Relaxed structures: Pnma SrGd2O4(001) on Pnma Sr3GeO(100)

2 cells of SrGd2O4(001) on 1 of Sr3GeO(100), with [010] along [001]; the film is strained by +3.3% and +0.1% in the plane and −0.7% along its normal. The learned potential PET-MAD placed the film on the substrate, for up to three pairs of terminations. DFT then relaxed up to 6 Å on each side of the interface, with the rest of the substrate held and the rest of the film rigid, and the same atoms of each slab alone.

The interface (32 Gd, 14 Ge, 78 O and 58 Sr atoms), relaxed in r2SCAN+rVV10:
182
Lattice="7.1282 0 0 0 10.0686 0 0 0 61.44" pbc="T T F"
Sr 1.279 0.061 6.671
Sr 1.278 4.978 6.669
Sr 3.939 2.519 7.746
O 3.374 0.057 7.967
O 3.373 4.974 7.963
Sr 3.493 7.553 7.999
Ge 0.22 7.553 8.089
Ge 0.11 2.516 8.196
Sr 5.58 5.208 9.42
Sr 5.577 9.895 9.421
Sr 2.047 0.258 10.033
Sr 2.046 4.777 10.031
Ge 3.642 7.553 11.383
O 7.118 0.014 11.521
Sr 6.74 2.518 11.512
O 7.119 5.019 11.52
Sr 0.336 7.552 11.494
Ge 3.582 2.519 11.695
Sr 5.174 5.329 13.117
Sr 5.174 9.774 13.117
Sr 1.61 0.295 13.459
Sr 1.61 4.74 13.459
Sr 3.969 2.517 15.022
Ge 7.101 7.551 14.95
O 3.564 0 15.067
O 3.564 5.034 15.067
Sr 3.159 7.551 15.112
Ge 0.027 2.517 15.184
Sr 5.518 5.329 16.675
Sr 5.518 9.774 16.675
Sr 1.954 0.295 17.017
Sr 1.954 4.74 17.017
Ge 3.591 7.551 18.508
O 0 0 18.626
Sr 6.723 2.517 18.581
O 0 5.034 18.626
Ge 3.537 2.517 18.743
Sr 0.405 7.551 18.671
Sr 5.174 5.329 20.234
Sr 5.174 9.774 20.234
Sr 1.61 0.295 20.576
Sr 1.61 4.74 20.576
Sr 3.969 2.517 22.139
Ge 7.101 7.551 22.067
O 3.564 0 22.184
O 3.564 5.034 22.184
Sr 3.159 7.551 22.229
Ge 0.027 2.517 22.301
Sr 5.518 5.329 23.792
Sr 5.518 9.774 23.792
Sr 1.954 0.295 24.134
Sr 1.954 4.74 24.134
Ge 3.554 7.56 25.407
O 7.118 0.038 25.745
Sr 6.724 2.508 25.701
Sr 0.446 7.564 25.695
O 7.109 5.006 25.752
Ge 3.486 2.522 26.001
Sr 4.969 5.468 27.166
Sr 5.017 9.614 27.249
Sr 1.549 4.792 27.888
Sr 1.578 0.227 27.956
Ge 7.08 7.641 28.782
O 3.663 5.143 29.227
O 3.741 10.004 29.278
Sr 3.882 2.483 29.385
Sr 2.783 7.455 29.986
Ge 0.081 2.588 30.273
Sr 5.802 5.519 30.357
Sr 5.747 9.627 30.694
O 2.283 6.688 32.323
O 5.715 6.525 32.485
O 4.053 9.641 32.884
Sr 2.135 4.289 32.965
O 0.319 9.625 33.027
Sr 5.776 4.203 33.393
Gd 0.447 7.427 33.415
Gd 2.161 0.79 33.461
Gd 5.758 0.873 33.63
Gd 3.988 7.463 33.575
O 3.925 2.441 33.787
O 0.424 2.411 33.913
O 0.453 5.394 34.651
O 3.949 5.362 34.712
O 2.189 7.997 35.057
O 5.747 8.015 35.118
O 2.21 0.964 35.69
O 5.721 1.01 35.787
Gd 3.933 2.572 36.113
Gd 0.43 2.557 36.156
Gd 2.188 5.975 36.178
Gd 5.752 6.03 36.233
Sr 0.411 9.247 36.539
Sr 3.961 9.287 36.605
O 5.753 3.833 36.899
O 2.186 3.824 36.992
O 0.415 6.553 37.424
O 3.964 6.555 37.426
O 0.405 1.587 38.181
O 3.969 1.587 38.181
O 2.185 8.907 38.616
O 5.75 8.907 38.616
Sr 0.404 4.24 38.976
Sr 3.968 4.24 38.976
Gd 2.187 0.99 39.408
Gd 5.751 0.99 39.408
Gd 0.403 7.554 39.428
Gd 3.968 7.554 39.428
O 2.187 6.088 39.808
O 5.751 6.088 39.808
O 2.188 2.991 40.516
O 5.752 2.991 40.516
O 0.403 0.498 40.996
O 3.967 0.498 40.996
O 0.403 7.47 41.704
O 3.967 7.47 41.704
Gd 0.404 2.498 42.103
Gd 3.968 2.498 42.103
Gd 2.186 6.002 42.085
Gd 5.75 6.002 42.085
Sr 2.185 9.319 42.536
Sr 5.749 9.319 42.536
O 0.405 4.649 42.894
O 3.969 4.649 42.894
O 2.187 1.898 43.331
O 5.751 1.898 43.331
O 2.186 6.935 44.126
O 5.75 6.935 44.126
O 0.405 9.684 44.568
O 3.97 9.684 44.568
Sr 2.187 4.283 44.922
Sr 5.751 4.283 44.922
Gd 2.187 0.968 45.373
Gd 5.751 0.968 45.373
Gd 0.404 7.532 45.354
Gd 3.968 7.532 45.354
O 0.405 2.436 45.754
O 3.969 2.436 45.754
O 0.404 5.531 46.461
O 3.968 5.531 46.461
O 2.188 8.022 46.941
O 5.753 8.022 46.941
O 2.188 1.054 47.649
O 5.752 1.054 47.649
Gd 0.405 2.521 48.03
Gd 3.969 2.521 48.03
Gd 2.188 6.024 48.049
Gd 5.752 6.024 48.049
Sr 0.406 9.272 48.482
Sr 3.97 9.272 48.482
O 2.187 3.873 48.841
O 5.751 3.873 48.841
O 0.405 6.624 49.275
O 3.969 6.624 49.275
O 0.405 1.587 50.072
O 3.969 1.587 50.072
O 2.184 8.851 50.498
O 5.748 8.851 50.498
Sr 0.404 4.167 50.926
Sr 3.968 4.167 50.926
Gd 2.186 0.978 51.229
Gd 5.75 0.978 51.229
Gd 0.402 7.589 51.303
Gd 3.966 7.589 51.303
O 2.186 6.066 51.671
O 5.75 6.066 51.671
O 2.186 2.93 52.297
O 5.75 2.93 52.297
O 0.403 0.273 52.681
O 3.967 0.273 52.681
O 0.4 7.436 53.69
O 3.965 7.436 53.69
Gd 2.186 5.734 53.776
Gd 5.75 5.734 53.776
Gd 0.403 2.333 53.973
Gd 3.967 2.333 53.973
Sr 2.185 9.303 54.127
Sr 5.749 9.303 54.127
O 0.404 4.559 54.189
O 3.968 4.559 54.189
O 2.186 1.45 54.877
O 5.75 1.45 54.877

The strained slab of Pnma SrGd2O4(001) alone (32 Gd, 64 O and 16 Sr atoms), relaxed in r2SCAN+rVV10:
112
Lattice="7.1282 0 0 0 10.0686 0 0 0 35.84" pbc="T T F"
O 2.164 6.43 6.714
O 5.728 6.43 6.714
O 0.382 9.562 7.307
O 3.946 9.562 7.306
Sr 2.164 4.236 7.476
Sr 5.728 4.236 7.476
Gd 0.382 7.351 7.624
Gd 3.946 7.351 7.624
Gd 2.164 0.673 7.792
Gd 5.728 0.673 7.792
O 0.382 2.383 7.886
O 3.946 2.383 7.886
O 0.382 5.255 8.937
O 3.946 5.255 8.937
O 2.164 7.973 9.309
O 5.728 7.973 9.309
O 2.164 0.985 9.932
O 5.728 0.985 9.932
Gd 0.382 2.558 10.296
Gd 3.946 2.558 10.296
Gd 2.164 5.99 10.403
Gd 5.728 5.99 10.403
Sr 0.382 9.222 10.732
Sr 3.946 9.222 10.732
O 2.164 3.791 11.128
O 5.728 3.791 11.128
O 0.382 6.522 11.622
O 3.946 6.521 11.622
O 0.382 1.586 12.348
O 3.946 1.586 12.348
O 2.163 8.906 12.783
O 5.727 8.906 12.783
Sr 0.382 4.239 13.143
Sr 3.946 4.239 13.143
Gd 2.165 0.988 13.575
Gd 5.729 0.988 13.575
Gd 0.381 7.553 13.595
Gd 3.945 7.553 13.595
O 2.164 6.086 13.975
O 5.728 6.086 13.975
O 2.165 2.989 14.683
O 5.729 2.989 14.683
O 0.38 0.497 15.163
O 3.944 0.497 15.163
O 0.381 7.468 15.871
O 3.945 7.468 15.871
Gd 0.381 2.497 16.27
Gd 3.946 2.497 16.27
Gd 2.164 6 16.252
Gd 5.728 6 16.252
Sr 2.163 9.318 16.703
Sr 5.727 9.318 16.703
O 0.383 4.647 17.061
O 3.947 4.647 17.061
O 2.164 1.897 17.497
O 5.729 1.897 17.497
O 2.164 6.934 18.293
O 5.728 6.934 18.293
O 0.383 9.682 18.735
O 3.947 9.682 18.735
Sr 2.165 4.281 19.089
Sr 5.729 4.281 19.089
Gd 2.165 0.967 19.54
Gd 5.729 0.967 19.54
Gd 0.381 7.531 19.521
Gd 3.946 7.531 19.521
O 0.383 2.434 19.921
O 3.947 2.434 19.921
O 0.381 5.529 20.628
O 3.945 5.529 20.628
O 2.166 8.021 21.108
O 5.73 8.021 21.108
O 2.166 1.052 21.816
O 5.73 1.052 21.816
Gd 0.382 2.52 22.197
Gd 3.946 2.52 22.197
Gd 2.165 6.023 22.216
Gd 5.729 6.023 22.216
Sr 0.383 9.271 22.649
Sr 3.947 9.271 22.649
O 2.164 3.872 23.008
O 5.728 3.872 23.008
O 0.382 6.623 23.442
O 3.946 6.623 23.442
O 0.382 1.586 24.239
O 3.946 1.586 24.239
O 2.162 8.85 24.665
O 5.726 8.85 24.665
Sr 0.382 4.166 25.093
Sr 3.946 4.166 25.093
Gd 2.164 0.976 25.396
Gd 5.728 0.976 25.396
Gd 0.379 7.588 25.471
Gd 3.943 7.588 25.471
O 2.163 6.065 25.838
O 5.728 6.065 25.838
O 2.164 2.929 26.464
O 5.728 2.929 26.464
O 0.381 0.271 26.848
O 3.945 0.271 26.848
Gd 2.164 5.732 27.943
Gd 5.728 5.732 27.943
O 0.378 7.434 27.857
O 3.942 7.434 27.857
Gd 0.381 2.332 28.14
Gd 3.945 2.332 28.14
Sr 2.163 9.302 28.293
Sr 5.727 9.302 28.293
O 0.382 4.558 28.356
O 3.946 4.558 28.356
O 2.164 1.449 29.044
O 5.728 1.449 29.044

The interface (32 Gd, 14 Ge, 78 O and 58 Sr atoms), relaxed in r2SCAN+rVV10:
182
Lattice="7.1282 0 0 0 10.0686 0 0 0 61.44" pbc="T T F"
Sr 1.11 0.029 6.608
Sr 6.179 5.039 6.552
Sr 3.358 7.479 7.747
Sr 3.781 2.507 7.769
O 4.014 5.009 7.784
O 3.233 10.053 7.857
Ge 0.01 2.479 8.101
Ge 0.103 7.492 8.073
Sr 5.468 9.826 9.367
Sr 1.79 4.812 9.614
Sr 5.325 5.294 9.781
Sr 1.973 0.207 9.944
Sr 6.764 2.494 11.418
Ge 3.589 7.576 11.353
Ge 3.527 2.583 11.539
O 0.009 5.019 11.482
Sr 0.384 7.553 11.484
O 7.096 10.065 11.473
Sr 5.174 5.329 13.061
Sr 5.174 9.774 13.061
Sr 1.61 0.295 13.403
Sr 1.61 4.74 13.403
Ge 7.101 7.551 14.894
O 3.564 0 15.011
Sr 3.969 2.517 14.966
O 3.564 5.034 15.011
Ge 0.027 2.517 15.128
Sr 3.159 7.551 15.056
Sr 5.518 5.329 16.619
Sr 5.518 9.774 16.619
Sr 1.954 0.295 16.961
Sr 1.954 4.74 16.961
Sr 6.723 2.517 18.524
Ge 3.591 7.551 18.452
O 0 0 18.569
O 0 5.034 18.569
Sr 0.405 7.551 18.614
Ge 3.537 2.517 18.687
Sr 5.174 5.329 20.178
Sr 5.174 9.774 20.178
Sr 1.61 0.295 20.52
Sr 1.61 4.74 20.52
Ge 7.101 7.551 22.011
O 3.564 0 22.128
Sr 3.969 2.517 22.083
O 3.564 5.034 22.128
Ge 0.027 2.517 22.245
Sr 3.159 7.551 22.173
Sr 5.518 5.329 23.736
Sr 5.518 9.774 23.736
Sr 1.954 0.295 24.078
Sr 1.954 4.74 24.078
Ge 3.586 7.461 25.471
O 7.127 5.016 25.649
Sr 0.382 7.597 25.618
O 7.121 0.045 25.686
Sr 6.725 2.537 25.656
Ge 3.532 2.49 25.916
Sr 5.04 9.694 27.157
Sr 1.872 5.004 27.349
Sr 5.212 5.468 27.555
Sr 1.623 0.264 27.893
Ge 0.125 7.428 28.749
O 3.781 9.995 29.206
O 3.234 5.071 29.302
Sr 3.944 2.59 29.452
Sr 3.074 7.712 29.893
Ge 0.123 2.188 30.26
Sr 5.926 9.44 30.42
Sr 1.07 5.081 30.572
O 2.735 8.366 32.337
O 6.183 8.645 32.615
O 0.885 5.438 32.996
Sr 2.598 0.721 33.091
O 4.456 5.452 33.272
Sr 6.257 0.854 33.439
Gd 0.883 7.667 33.507
Gd 6.211 4.192 33.582
Gd 4.442 7.647 33.613
Gd 2.674 4.224 33.737
O 4.37 2.582 33.875
O 0.952 2.595 33.985
O 0.942 9.705 34.73
O 4.393 9.734 34.788
O 2.621 7.093 35.14
O 6.281 7.089 35.165
O 6.213 3.999 35.786
O 2.676 4.056 35.894
Gd 4.431 2.437 36.205
Gd 0.888 2.454 36.232
Gd 2.659 9.104 36.269
Gd 6.228 9.063 36.287
Sr 4.461 5.81 36.637
Sr 0.879 5.842 36.651
O 6.223 1.183 36.984
O 2.663 1.189 37.076
O 0.873 8.542 37.51
O 4.452 8.507 37.489
O 0.88 3.425 38.26
O 4.444 3.425 38.26
O 2.661 6.174 38.696
O 6.225 6.174 38.696
Sr 0.879 0.773 39.055
Sr 4.443 0.773 39.055
Gd 2.662 4.023 39.488
Gd 6.226 4.023 39.488
Gd 0.879 7.527 39.507
Gd 4.443 7.527 39.507
O 2.662 8.994 39.887
O 6.226 8.994 39.887
O 2.663 2.022 40.596
O 6.227 2.022 40.596
O 0.878 4.515 41.076
O 4.442 4.515 41.076
O 0.878 7.612 41.783
O 4.442 7.612 41.783
Gd 0.879 2.514 42.182
Gd 4.443 2.514 42.182
Gd 2.662 9.08 42.164
Gd 6.226 9.08 42.164
Sr 2.66 5.762 42.615
Sr 6.225 5.762 42.615
O 0.88 0.364 42.974
O 4.444 0.364 42.974
O 2.662 3.115 43.41
O 6.226 3.115 43.41
O 2.662 8.146 44.206
O 6.226 8.146 44.206
O 0.881 5.398 44.647
O 4.445 5.398 44.647
Sr 2.662 0.73 45.001
Sr 6.226 0.73 45.001
Gd 0.879 7.549 45.434
Gd 4.443 7.549 45.434
Gd 2.663 4.045 45.453
Gd 6.227 4.045 45.453
O 0.88 2.577 45.834
O 4.444 2.577 45.834
O 0.879 9.551 46.54
O 4.443 9.551 46.54
O 2.664 7.059 47.021
O 6.228 7.059 47.021
O 2.663 3.959 47.728
O 6.228 3.959 47.728
Gd 0.88 2.492 48.11
Gd 4.444 2.492 48.11
Gd 2.663 9.057 48.128
Gd 6.227 9.057 48.128
Sr 0.881 5.809 48.562
Sr 4.445 5.809 48.562
O 2.662 1.139 48.92
O 6.226 1.139 48.92
O 0.88 8.457 49.355
O 4.444 8.457 49.355
O 0.88 3.425 50.152
O 4.444 3.425 50.152
O 2.66 6.23 50.577
O 6.224 6.23 50.577
Sr 0.879 0.845 51.006
Sr 4.443 0.845 51.006
Gd 2.662 4.035 51.308
Gd 6.226 4.035 51.308
Gd 0.877 7.492 51.383
Gd 4.441 7.492 51.383
O 2.661 9.015 51.75
O 6.225 9.015 51.75
O 2.661 2.082 52.377
O 6.225 2.082 52.377
O 0.878 4.74 52.76
O 4.442 4.74 52.76
O 0.876 7.646 53.77
O 4.44 7.646 53.77
Gd 2.661 9.348 53.855
Gd 6.225 9.348 53.855
Gd 0.878 2.679 54.053
Gd 4.442 2.679 54.053
Sr 2.66 5.778 54.206
Sr 6.224 5.778 54.206
O 0.879 0.454 54.268
O 4.443 0.454 54.268
O 2.662 3.563 54.956
O 6.226 3.563 54.956
